Relaxed surfaces of FeCoSi2 (P21)

Miller indices refer to the conventional cell with roughly a = 4.4 Å, b = 4.4 Å, c = 4.4 Å, beta = 90.1°. A slab's termination, or an adsorbate's site, needn't be the most stable one. Unless it was free, the lattice is the bulk crystal's, which may come from another functional.

A (100) slab (6 Co, 6 Fe and 12 Si atoms, net moment 9.6 μB), relaxed in r2SCAN:
24
Lattice="4.4046 0 0 0 4.4086 0 0 0 26.1503" pbc="T T F"
Si 0.705 0.486 7.101
Co 1.594 2.689 7.213
Si 3.787 2.626 7.772
Fe 2.838 0.46 8.038
Si 1.482 1.767 9.343
Fe 0.584 3.924 9.284
Si 2.88 3.974 10.208
Co 3.767 1.711 10.256
Co 1.557 2.651 11.482
Si 0.67 0.377 11.568
Si 3.682 2.591 12.384
Fe 2.8 0.464 12.453
Fe 0.598 3.877 13.698
Si 1.479 1.75 13.766
Si 2.872 3.964 14.583
Co 3.76 1.69 14.668
Si 0.678 0.367 15.942
Co 1.565 2.63 15.894
Si 3.684 2.574 16.807
Fe 2.787 0.417 16.866
Fe 0.636 3.881 18.112
Si 1.585 1.715 18.379
Co 3.796 1.652 18.937
Si 2.908 3.854 19.05

A (001) slab (6 Co, 6 Fe and 12 Si atoms, net moment 9.8 μB), relaxed in r2SCAN with the first 8 atoms held:
24
Lattice="4.4071 0 0 0 4.4046 0 0 0 26.1331" pbc="T T F"
Fe 0.592 0.613 11.479
Si 1.473 2.887 11.585
Si 2.866 0.685 12.367
Fe 3.748 2.815 12.473
Co 1.558 3.787 13.705
Si 0.648 1.496 13.759
Si 3.674 3.698 14.601
Co 2.765 1.585 14.655
Fe 0.537 0.654 7.053
Si 1.572 2.91 7.104
Si 2.766 0.66 7.818
Fe 3.802 2.784 7.978
Co 1.567 3.791 9.297
Si 0.676 1.538 9.387
Co 2.797 1.594 10.236
Si 3.697 3.71 10.167
Fe 0.561 0.623 15.91
Si 1.508 2.897 16.014
Si 2.824 0.696 16.81
Fe 3.768 2.828 16.829
Co 1.49 3.805 18.117
Si 0.635 1.552 18.337
Co 2.827 1.613 18.959
Si 3.644 3.813 18.975

A (010) slab (6 Co, 6 Fe and 12 Si atoms, net moment 9.6 μB), relaxed in r2SCAN with the first 8 atoms held:
24
Lattice="4.4071 0 0 0.0169 4.4086 0 0 0 26.1237" pbc="T T F"
Si 1.507 0.391 11.547
Fe 3.798 3.911 11.475
Si 3.725 1.783 12.358
Co 1.608 2.679 12.447
Fe 0.626 0.497 13.677
Si 2.917 4.017 13.749
Co 2.816 1.73 14.649
Si 0.699 2.625 14.56
Si 1.69 0.454 7.14
Fe 3.949 3.974 7.118
Si 3.761 1.785 7.827
Co 1.638 2.675 8.041
Fe 0.593 0.478 9.256
Si 2.859 4.004 9.389
Si 0.681 2.615 10.128
Co 2.809 1.725 10.244
Fe 3.804 3.928 15.901
Si 1.541 0.405 15.96
Si 3.713 1.792 16.768
Co 1.573 2.684 16.805
Fe 0.58 0.433 18.065
Si 2.822 3.911 18.365
Co 2.789 1.704 18.898
Si 0.595 2.587 18.944

A (10-1) slab (8 Co, 8 Fe and 16 Si atoms, net moment 13.1 μB), relaxed in r2SCAN:
32
Lattice="4.4046 0 0 0 6.2217 0 0 0 26.1962" pbc="T T F"
Si 0.671 2.34 7.028
Fe 2.838 2.999 7.602
Si 1.523 4.895 7.686
Co 3.766 5.392 8.341
Co 1.553 0.775 8.507
Si 3.711 1.308 9.068
Fe 0.603 3.2 9.205
Si 2.89 3.904 9.814
Si 0.69 5.429 10.15
Si 1.5 1.738 10.717
Fe 2.821 6.128 10.765
Co 3.789 2.337 11.438
Co 1.573 3.868 11.649
Fe 0.611 0.086 12.303
Si 3.704 4.462 12.319
Si 2.889 0.803 12.901
Si 0.687 2.302 13.295
Fe 2.813 3.02 13.893
Si 1.501 4.865 13.878
Co 3.775 5.459 14.548
Co 1.587 0.768 14.759
Fe 0.618 3.199 15.431
Si 3.702 1.368 15.479
Si 2.892 3.898 16.046
Si 0.687 5.424 16.382
Fe 2.805 6.127 16.991
Si 1.509 1.797 17.128
Co 3.756 2.33 17.689
Co 1.564 3.935 17.856
Si 3.726 4.432 18.51
Fe 0.636 0.106 18.594
Si 2.873 0.766 19.168

A (011) slab (8 Co, 8 Fe and 16 Si atoms, net moment 12 μB), relaxed in r2SCAN with the first 14 atoms held:
32
Lattice="4.4071 0 0 0.0169 6.2319 0 0 0 26.1932" pbc="T T F"
Si 0.682 6.022 10.738
Fe 3.765 1.632 10.763
Co 2.799 5.451 11.434
Fe 0.609 3.892 11.618
Co 1.574 1.447 12.322
Si 2.883 3.315 12.297
Si 3.691 0.751 12.891
Si 1.49 5.425 13.302
Si 0.665 2.903 13.854
Fe 3.765 4.745 13.879
Co 2.782 2.333 14.55
Fe 0.592 0.773 14.734
Si 2.866 0.196 15.413
Co 1.574 4.561 15.438
Si 1.555 5.273 7.011
Si 0.647 2.924 7.652
Fe 3.764 4.85 7.673
Co 2.799 2.422 8.348
Fe 0.542 0.734 8.451
Si 2.782 0.268 9.093
Co 1.567 4.573 9.242
Si 3.699 3.905 9.795
Si 1.496 2.334 10.181
Si 3.691 3.915 16.024
Si 1.541 2.287 16.39
Fe 3.797 1.676 16.91
Si 0.69 5.995 17.125
Co 2.845 5.447 17.675
Fe 0.577 3.787 17.882
Co 1.569 1.436 18.482
Si 2.786 3.331 18.551
Si 3.746 0.9 19.062

A (110) slab (8 Co, 8 Fe and 16 Si atoms, net moment 12.7 μB), relaxed in r2SCAN with the first 14 atoms held:
32
Lattice="4.4086 0 0 -0.0169 6.2308 0 0 0 26.1948" pbc="T T F"
Si 3.995 2.141 10.756
Co 2.651 3.984 10.757
Co 1.707 1.57 11.458
Fe 3.892 0.012 11.639
Fe 0.466 3.803 12.315
Si 1.747 5.664 12.31
Si 2.594 3.133 12.894
Si 0.363 1.572 13.301
Co 2.651 0.87 13.872
Si 3.978 5.258 13.872
Co 1.69 4.687 14.574
Fe 3.875 3.129 14.755
Fe 0.466 0.69 15.431
Si 1.747 2.55 15.425
Si 0.473 1.213 6.989
Co 2.674 0.863 7.664
Si 3.899 5.197 7.704
Fe 3.905 2.988 8.449
Co 1.674 4.719 8.365
Si 1.75 2.558 9.039
Fe 0.463 0.692 9.246
Si 2.599 0.017 9.789
Si 0.368 4.668 10.179
Si 2.595 0.042 16.022
Si 0.385 4.638 16.379
Co 2.646 4.06 16.919
Si 3.955 2.19 17.108
Co 1.719 1.635 17.659
Fe 3.959 0.002 17.84
Fe 0.466 3.832 18.528
Si 1.776 5.734 18.526
Si 2.652 3.323 19.116

A (102) slab (12 Co, 12 Fe and 24 Si atoms, net moment 20.8 μB), relaxed in r2SCAN:
48
Lattice="4.4046 0 0 0 9.8704 0 0 0 24.6285" pbc="T T F"
Si 0.615 7.57 7.018
Co 1.559 2.544 7.166
Fe 0.696 5.218 7.168
Si 1.559 0.198 7.302
Si 3.733 1.784 7.344
Fe 2.775 6.668 7.494
Si 2.935 4.323 7.556
Co 3.769 9.273 7.713
Si 0.678 3.545 8.989
Co 1.584 8.554 9.087
Fe 0.607 1.227 9.223
Si 1.514 6.148 9.326
Si 3.711 7.721 9.395
Fe 2.812 2.755 9.519
Co 3.777 5.298 9.612
Si 2.885 0.447 9.661
Co 1.573 4.619 11.028
Si 0.677 9.458 11.008
Fe 0.598 7.146 11.182
Si 1.49 2.173 11.265
Si 3.699 3.783 11.372
Fe 2.805 8.679 11.495
Co 3.766 1.339 11.623
Si 2.88 6.374 11.655
Co 1.563 0.671 13.005
Si 0.677 5.506 12.974
Fe 0.603 3.201 13.133
Si 1.497 8.097 13.256
Fe 2.801 4.734 13.446
Si 3.693 9.707 13.363
Si 2.88 2.422 13.621
Co 3.775 7.261 13.601
Si 0.683 1.563 14.967
Co 1.574 6.582 15.016
Fe 0.61 9.125 15.11
Si 1.508 4.159 15.233
Si 3.717 5.732 15.302
Fe 2.81 0.783 15.406
Co 3.786 3.326 15.541
Si 2.88 8.335 15.639
Co 1.566 2.607 16.916
Fe 0.573 5.212 17.135
Si 0.733 7.557 17.072
Si 1.531 0.225 17.284
Si 3.761 1.812 17.327
Fe 2.898 6.662 17.46
Co 3.761 9.336 17.462
Si 2.818 4.31 17.61

A (101) slab (8 Co, 8 Fe and 16 Si atoms, net moment 12.8 μB), relaxed in r2SCAN:
32
Lattice="4.4046 0 0 0 6.2456 0 0 0 26.205" pbc="T T F"
Si 1.562 0.608 7.108
Si 0.587 4.526 7.573
Co 3.755 0.093 7.729
Fe 2.753 3.86 8.248
Fe 0.681 2.394 8.426
Si 2.919 1.718 9.124
Co 1.572 6.116 9.28
Si 3.706 5.452 9.806
Si 1.506 3.926 10.192
Co 3.786 3.208 10.734
Si 0.701 1.359 10.767
Fe 2.825 0.793 11.458
Fe 0.604 5.458 11.666
Co 1.585 3.025 12.296
Si 2.881 4.899 12.338
Si 3.708 2.352 12.898
Si 1.506 0.776 13.307
Co 3.787 0.103 13.909
Si 0.678 4.474 13.867
Fe 2.807 3.916 14.539
Fe 0.623 2.335 14.747
Si 2.904 1.769 15.438
Co 1.584 6.166 15.471
Si 3.708 5.448 16.013
Si 1.504 3.922 16.399
Co 3.774 3.257 16.925
Si 0.717 1.41 17.081
Fe 2.883 0.734 17.779
Fe 0.55 5.514 17.958
Co 1.553 3.035 18.476
Si 2.79 4.848 18.632
Si 3.765 2.521 19.097

A (210) slab (12 Co, 12 Fe and 24 Si atoms, net moment 20.1 μB), relaxed in r2SCAN with the first 16 atoms held:
48
Lattice="4.4086 0 0 -0.0169 9.8501 0 0 0 24.611" pbc="T T F"
Si 3.995 0.063 11.011
Fe 0.466 5.086 11.046
Fe 3.875 7.614 11.176
Si 0.363 2.657 11.274
Si 2.594 4.267 11.382
Co 1.69 9.15 11.497
Co 2.651 1.811 11.594
Si 1.747 6.853 11.629
Fe 0.466 1.147 13.016
Si 3.978 5.974 12.982
Fe 3.875 3.675 13.146
Si 0.346 8.568 13.245
Si 2.594 0.328 13.353
Co 1.69 5.211 13.467
Si 1.747 2.914 13.6
Co 2.634 7.722 13.565
Fe 0.375 3.029 7.121
Si 3.899 7.914 7.083
Si 0.429 0.594 7.221
Fe 3.949 5.561 7.166
Si 2.573 2.21 7.341
Si 1.782 4.848 7.6
Co 1.639 7.145 7.59
Co 2.625 9.686 7.673
Si 3.965 4.001 9.069
Fe 0.458 9.04 9.086
Fe 3.913 1.69 9.16
Si 0.388 6.606 9.329
Si 2.591 8.193 9.392
Co 1.699 3.242 9.522
Si 1.776 0.952 9.619
Co 2.666 5.754 9.615
Si 3.968 2.017 14.968
Fe 0.411 7.079 15.029
Fe 3.87 9.569 15.119
Si 0.389 4.617 15.194
Si 2.573 6.253 15.335
Co 1.684 1.304 15.424
Co 2.675 3.804 15.54
Si 1.732 8.836 15.618
Fe 0.526 3.123 16.967
Fe 3.988 5.706 17.089
Si 3.93 8.062 17.159
Si 0.352 0.688 17.266
Si 2.699 2.282 17.331
Co 1.704 7.165 17.294
Co 2.572 9.825 17.453
Si 1.846 4.874 17.583

A (021) slab (12 Co, 12 Fe and 24 Si atoms, net moment 20.1 μB), relaxed in r2SCAN with the first 16 atoms held:
48
Lattice="4.4071 0 0 0.0339 9.8561 0 0 0 24.6134" pbc="T T F"
Si 0.682 1.041 11.01
Co 1.608 6.057 11.066
Fe 0.642 8.599 11.171
Si 1.507 3.609 11.283
Si 3.725 5.216 11.386
Co 2.799 0.28 11.49
Fe 3.782 2.782 11.616
Si 2.917 7.837 11.633
Co 1.591 2.113 13.036
Si 0.699 6.954 12.98
Fe 0.626 4.655 13.142
Si 1.524 9.521 13.254
Si 3.708 1.272 13.357
Co 2.816 6.192 13.46
Si 2.9 3.893 13.603
Fe 3.798 8.694 13.586
Si 0.705 8.986 7.065
Si 1.608 1.645 7.246
Co 1.531 4.016 7.218
Fe 0.551 6.681 7.327
Si 3.695 3.337 7.366
Si 2.802 5.857 7.514
Co 2.824 8.171 7.577
Fe 3.814 0.908 7.68
Co 1.61 0.165 9.094
Si 0.674 4.943 9.061
Fe 0.587 2.64 9.175
Si 1.586 7.601 9.346
Si 3.772 9.171 9.388
Co 2.802 4.229 9.538
Fe 3.835 6.721 9.583
Si 2.853 1.954 9.668
Si 0.692 2.988 14.976
Co 1.572 8.007 15.004
Fe 0.576 0.681 15.159
Si 1.573 5.558 15.204
Si 3.728 7.204 15.332
Co 2.82 2.248 15.387
Fe 3.829 4.777 15.549
Si 2.835 9.778 15.617
Co 1.622 4.031 16.907
Fe 0.606 6.518 17.082
Si 0.72 8.86 17.085
Si 1.594 1.702 17.314
Si 3.794 3.262 17.309
Co 2.861 8.092 17.283
Fe 3.816 0.876 17.462
Si 2.817 5.815 17.598

A (10-2) slab (12 Co, 12 Fe and 24 Si atoms, net moment 20 μB), relaxed in r2SCAN:
48
Lattice="4.4046 0 0 0 9.8401 0 0 0 24.6157" pbc="T T F"
Fe 0.633 6.282 7.04
Si 1.541 1.485 7.063
Co 1.568 3.736 7.333
Si 0.63 8.617 7.282
Si 2.89 7.082 7.354
Co 3.779 2.186 7.552
Si 3.724 4.46 7.567
Fe 2.783 9.48 7.673
Fe 0.595 0.319 9.039
Si 1.517 5.366 8.981
Co 1.58 7.649 9.218
Si 0.684 2.763 9.266
Si 2.876 1.219 9.389
Co 3.788 6.115 9.497
Fe 2.822 3.618 9.646
Si 3.71 8.392 9.636
Fe 0.615 4.266 11.036
Si 1.505 9.29 10.992
Co 1.572 1.744 11.169
Si 0.693 6.684 11.255
Si 2.892 5.14 11.378
Co 3.783 0.232 11.464
Si 3.7 2.524 11.625
Fe 2.819 7.55 11.615
Si 1.498 3.396 12.99
Fe 0.617 8.21 13.001
Si 0.689 0.78 13.238
Co 1.58 5.688 13.151
Co 3.774 4.176 13.446
Si 2.895 9.076 13.361
Fe 2.817 1.654 13.579
Si 3.707 6.47 13.624
Fe 0.619 2.302 14.97
Si 1.507 7.369 14.98
Co 1.586 9.645 15.118
Si 0.674 4.701 15.227
Si 2.886 3.157 15.35
Co 3.782 8.111 15.397
Si 3.72 0.555 15.635
Fe 2.797 5.601 15.576
Fe 0.581 6.28 16.943
Si 1.521 1.46 17.049
Co 1.577 3.734 17.064
Co 3.77 2.184 17.283
Si 2.832 7.144 17.334
Si 0.687 8.679 17.262
Si 3.744 4.435 17.552
Fe 2.835 9.478 17.575

A (20-1) slab (12 Co, 12 Fe and 24 Si atoms, net moment 20.1 μB), relaxed in r2SCAN:
48
Lattice="4.4046 0 0 0 9.8421 0 0 0 27.0582" pbc="T T F"
Si 0.694 1.597 7.065
Fe 2.878 2.031 7.809
Co 1.617 9.563 8.126
Si 1.53 3.817 8.479
Si 3.815 9.778 8.607
Si 0.687 7.585 8.965
Co 3.762 4.119 9.232
Fe 0.594 1.779 9.415
Fe 2.82 8.01 9.795
Co 1.537 5.623 9.87
Si 2.879 2.241 10.182
Si 1.488 9.745 10.419
Si 3.7 5.94 10.578
Si 0.677 3.608 10.98
Co 3.769 0.249 11.253
Fe 0.594 7.695 11.326
Fe 2.805 4.084 11.752
Co 1.56 1.651 11.921
Si 2.882 8.167 12.152
Si 1.482 5.83 12.301
Si 3.688 2.007 12.731
Si 0.673 9.48 13
Co 3.768 6.181 13.174
Fe 0.598 3.765 13.288
Fe 2.8 0.126 13.77
Co 1.565 7.552 13.885
Si 2.875 4.253 14.058
Si 1.486 1.884 14.327
Si 3.685 7.903 14.757
Si 0.679 5.567 14.906
Co 3.762 2.24 15.137
Fe 0.602 9.649 15.306
Fe 2.796 6.039 15.732
Co 1.567 3.642 15.805
Si 2.88 0.283 16.078
Si 1.497 7.793 16.48
Si 3.69 3.988 16.639
Si 0.677 1.65 16.876
Co 3.739 8.11 17.188
Fe 0.617 5.724 17.263
Fe 2.797 2.112 17.644
Co 1.559 9.614 17.826
Si 2.89 6.148 18.093
Si 1.613 3.955 18.451
Si 3.733 0.074 18.58
Co 3.819 4.17 18.932
Fe 0.676 1.86 19.249
Si 2.896 2.294 19.993
